Relaxed crystal structures

Li4Fe(P3O9)2·4H2O (P-1), relaxed in r2SCAN+U:
{"group": "P-1", "cell": {"a": 6.933, "b": 7.251, "c": 8.944, "alpha": 92.11, "beta": 74.87, "gamma": 90.06}, "sites": [["Li", "2i", 0.1215, 0.3755, 0.5353], ["Li", "2i", 0.2219, 0.4992, 0.2272], ["Fe", "1a", 0, 0, 0], ["H", "2i", 0.09, 0.3377, 0.8276], ["H", "2i", 0.1071, 0.5496, 0.8174], ["H", "2i", 0.2644, 0.7798, 0.7985], ["H", "2i", 0.2718, 0.7251, 0.9676], ["P", "2i", 0.2191, 0.0583, 0.2794], ["P", "2i", 0.3164, 0.7708, 0.4709], ["P", "2i", 0.4643, 0.1988, 0.8444], ["O", "2i", -0.0571, 0.5597, 0.2286], ["O", "2i", 0.0655, 0.9703, 0.2106], ["O", "2i", 0.1802, 0.7545, 0.9041], ["O", "2i", 0.2065, 0.2601, 0.3161], ["O", "2i", 0.1816, 0.6177, 0.4426], ["O", "2i", 0.2491, 0.1881, 0.9271], ["O", "2i", 0.2192, 0.9616, 0.438], ["O", "2i", 0.3719, 0.7863, 0.6182], ["O", "2i", 0.4384, 1.0054, 0.1715], ["O", "2i", 0.4049, 0.6671, 0.0993], ["O", "2i", 0.4786, 0.2394, 0.6657]]}

Li4Fe(As3O9)2·4H2O (P-1), relaxed in r2SCAN+U:
{"group": "P-1", "cell": {"a": 7.069, "b": 7.546, "c": 9.013, "alpha": 89.12, "beta": 76.46, "gamma": 88.84}, "sites": [["Li", "2i", 0.1075, 0.3672, 0.5493], ["Li", "2i", 0.2237, 0.4926, 0.2333], ["Fe", "1a", 0, 0, 0], ["H", "2i", 0.0789, 0.3521, 0.847], ["H", "2i", 0.0945, 0.5546, 0.8214], ["H", "2i", 0.2602, 0.7746, 0.8095], ["H", "2i", 0.2549, 0.7273, 0.9803], ["As", "2i", 0.2073, 0.0526, 0.2864], ["As", "2i", 0.3313, 0.7422, 0.4835], ["As", "2i", 0.4563, 0.2039, 0.8508], ["O", "2i", -0.0456, 0.5519, 0.2164], ["O", "2i", 0.0484, 0.9466, 0.214], ["O", "2i", 0.1704, 0.7637, 0.9118], ["O", "2i", 0.1716, 0.2618, 0.3299], ["O", "2i", 0.1843, 0.5929, 0.4406], ["O", "2i", 0.2291, 0.1951, 0.9481], ["O", "2i", 0.2256, 0.9511, 0.4599], ["O", "2i", 0.3987, 0.7325, 0.6432], ["O", "2i", 0.4426, 1.0135, 0.1684], ["O", "2i", 0.3936, 0.6576, 0.1002], ["O", "2i", 0.4497, 0.2536, 0.6597]]}

Na4Fe(P3O9)2·4H2O (P-1), relaxed in r2SCAN+U:
{"group": "P-1", "cell": {"a": 7.006, "b": 7.799, "c": 8.479, "alpha": 85.15, "beta": 76.09, "gamma": 84.68}, "sites": [["Na", "2i", 0.0986, 0.3203, 0.5869], ["Na", "2i", 0.3455, 0.4237, 0.204], ["Fe", "1a", 0, 0, 0], ["H", "2i", 0.0225, 0.3909, 0.8996], ["H", "2i", 0.056, 0.5795, 0.8374], ["H", "2i", 0.2628, 0.769, 0.8043], ["H", "2i", 0.2777, 0.7447, 0.9846], ["P", "2i", 0.2172, 0.0085, 0.301], ["P", "2i", 0.3527, 0.711, 0.4832], ["P", "2i", 0.4329, 0.2002, 0.8453], ["O", "2i", 0.0122, 0.5188, 0.1764], ["O", "2i", 0.0762, 0.9195, 0.2345], ["O", "2i", 0.1823, 0.7764, 0.917], ["O", "2i", 0.1793, 0.1929, 0.3337], ["O", "2i", 0.2289, 0.5845, 0.4416], ["O", "2i", 0.2245, 0.1635, 0.9176], ["O", "2i", 0.2505, 0.9036, 0.4654], ["O", "2i", 0.4119, 0.6917, 0.6403], ["O", "2i", 0.4362, 0.9794, 0.1819], ["O", "2i", 0.4778, 0.6797, 0.0698], ["O", "2i", 0.4445, 0.2744, 0.6595]]}

Na4Fe(P3O9)2·2H2O (P-1), relaxed in r2SCAN+U:
{"group": "P-1", "cell": {"a": 7.284, "b": 7.805, "c": 8.095, "alpha": 81.75, "beta": 76.84, "gamma": 85.83}, "sites": [["Na", "2i", 0.1005, 0.3014, 0.6123], ["Na", "2i", 0.3851, 0.4151, 0.2025], ["Fe", "1a", 0, 0, 0], ["H", "2i", 0.2097, 0.7339, 0.8457], ["H", "2i", 0.2681, 0.7581, 1.0119], ["P", "2i", 0.2264, 0.0118, 0.3144], ["P", "2i", 0.3195, 0.6913, 0.5062], ["P", "2i", 0.4388, 0.1986, 0.821], ["O", "2i", 0.082, 0.9418, 0.2403], ["O", "2i", 0.159, 0.7708, 0.959], ["O", "2i", 0.2093, 0.1937, 0.3492], ["O", "2i", 0.2042, 0.5786, 0.4388], ["O", "2i", 0.2367, 0.1576, 0.8677], ["O", "2i", 0.2382, 0.8891, 0.4896], ["O", "2i", 0.3515, 0.6455, 0.6816], ["O", "2i", 0.4342, 0.9785, 0.1964], ["O", "2i", 0.4864, 0.6907, 0.075], ["O", "2i", 0.4759, 0.2865, 0.6234]]}

K4Fe(P3O9)2·4H2O (P-1), relaxed in r2SCAN+U:
{"group": "P-1", "cell": {"a": 7.197, "b": 8.269, "c": 8.981, "alpha": 84.16, "beta": 75.87, "gamma": 82.39}, "sites": [["K", "2i", 0.1233, 0.2932, 0.5884], ["K", "2i", 0.3637, 0.4247, 0.2027], ["Fe", "1a", 0, 0, 0], ["H", "2i", 0.0599, 0.399, 0.9004], ["H", "2i", 0.0643, 0.5814, 0.8439], ["H", "2i", 0.2568, 0.7898, 0.7969], ["H", "2i", 0.2835, 0.7627, 0.9661], ["P", "2i", 0.2088, 0.0143, 0.2768], ["P", "2i", 0.3422, 0.7343, 0.4694], ["P", "2i", 0.4404, 0.1848, 0.8478], ["O", "2i", -0.0089, 0.5164, 0.1662], ["O", "2i", 0.085, 0.9319, 0.2018], ["O", "2i", 0.1855, 0.781, 0.9053], ["O", "2i", 0.1567, 0.1876, 0.3083], ["O", "2i", 0.2336, 0.6008, 0.4492], ["O", "2i", 0.2343, 0.1569, 0.9046], ["O", "2i", 0.224, 0.91, 0.4356], ["O", "2i", 0.4061, 0.7412, 0.6134], ["O", "2i", 0.4297, 0.9888, 0.1774], ["O", "2i", 0.4746, 0.7107, 0.0665], ["O", "2i", 0.4654, 0.2603, 0.6713]]}

Na4Fe(As3O9)2·4H2O (P-1), relaxed in r2SCAN+U:
{"group": "P-1", "cell": {"a": 7.204, "b": 8.028, "c": 8.763, "alpha": 84.41, "beta": 75.84, "gamma": 83.88}, "sites": [["Na", "2i", 0.0957, 0.3238, 0.5909], ["Na", "2i", 0.3387, 0.4306, 0.2032], ["Fe", "1a", 0, 0, 0], ["H", "2i", 0.0274, 0.3849, 0.9004], ["H", "2i", 0.0533, 0.5696, 0.8366], ["H", "2i", 0.2614, 0.7717, 0.8119], ["H", "2i", 0.2765, 0.7494, 0.9859], ["As", "2i", 0.2026, 0.0217, 0.2997], ["As", "2i", 0.3505, 0.7088, 0.4907], ["As", "2i", 0.4296, 0.1984, 0.8541], ["O", "2i", 0.0103, 0.5276, 0.1733], ["O", "2i", 0.0608, 0.9155, 0.2312], ["O", "2i", 0.1843, 0.7855, 0.9204], ["O", "2i", 0.155, 0.2191, 0.3345], ["O", "2i", 0.2208, 0.578, 0.4389], ["O", "2i", 0.2052, 0.1704, 0.9417], ["O", "2i", 0.2427, 0.9163, 0.4768], ["O", "2i", 0.4118, 0.6822, 0.6593], ["O", "2i", 0.4386, 0.9979, 0.1737], ["O", "2i", 0.4679, 0.6716, 0.0652], ["O", "2i", 0.4299, 0.2717, 0.6568]]}
